Relaxed crystal structures

Rb2Te3 (Immm), relaxed in r2SCAN+rVV10:
{"group": "Immm", "cell": {"a": 4.366, "b": 8.537, "c": 10.476}, "sites": [["Rb", "4i", 0, 0, 0.2908], ["Te", "2b", 0, 0.5, 0.5], ["Te", "4g", 0, 0.2521, 0]]}

Rb2MgTe4 (I-42d), relaxed in r2SCAN+rVV10:
{"group": "I-42d", "cell": {"a": 11.922, "c": 8.329}, "sites": [["Rb", "8d", 0.3474, 0.25, 0.125], ["Mg", "4a", 0, 0, 0], ["Te", "16e", 0.0544, 0.1586, 0.2283]]}

Rb2Te2 (Immm), relaxed in r2SCAN+rVV10:
{"group": "Immm", "cell": {"a": 5.385, "b": 10.567, "c": 6.405}, "sites": [["Rb", "4g", 0, 0.32, 0], ["Te", "4i", 0, 0, 0.2193]]}

Cs3RbTe4 (Pm), relaxed in r2SCAN+rVV10:
{"group": "Pm", "cell": {"a": 11.4, "b": 4.962, "c": 6.027, "beta": 90.85}, "sites": [["Rb", "1b", 0.365, 0.5, 0.167], ["Cs", "1b", 0.6371, 0.5, 0.8284], ["Cs", "1b", 0.1406, 0.5, 0.6675], ["Cs", "1b", 0.8643, 0.5, 0.3368], ["Te", "1a", 0.107, 0, 0.1458], ["Te", "1a", 0.907, 0, 0.8667], ["Te", "1a", 0.3988, 0, 0.6244], ["Te", "1a", 0.595, 0, 0.3489]]}

Cs3RbTe4 (Pmc21), relaxed in r2SCAN+rVV10:
{"group": "Pmc2_1", "cell": {"a": 4.957, "b": 22.798, "c": 6.021}, "sites": [["Rb", "2b", 0.5, 0.0553, 0.167], ["Cs", "2b", 0.5, 0.1887, 0.8249], ["Cs", "2b", 0.5, 0.3023, 0.3234], ["Cs", "2b", 0.5, 0.4431, 0.6469], ["Te", "2a", 0, 0.0682, 0.6317], ["Te", "2a", 0, 0.167, 0.3504], ["Te", "2a", 0, 0.3233, 0.8469], ["Te", "2a", 0, 0.4222, 0.123]]}

Cs3RbTe4 (P-6m2), relaxed in r2SCAN+rVV10:
{"group": "P-6m2", "cell": {"a": 6.072, "c": 12.505}, "sites": [["Cs", "2g", 0, 0, 0.2509], ["Rb", "1c", "1/3", "2/3", 0], ["Cs", "1f", "2/3", "1/3", 0.5], ["Te", "2i", "2/3", "1/3", 0.1116], ["Te", "2h", "1/3", "2/3", 0.3883]]}

RbNaTe2 (P63/mmc), relaxed in r2SCAN+rVV10:
{"group": "P6_3/mmc", "cell": {"a": 5.225, "c": 13.577}, "sites": [["Rb", "2a", 0, 0, 0], ["Na", "2c", "1/3", "2/3", 0.25], ["Te", "4f", "1/3", "2/3", 0.6476]]}
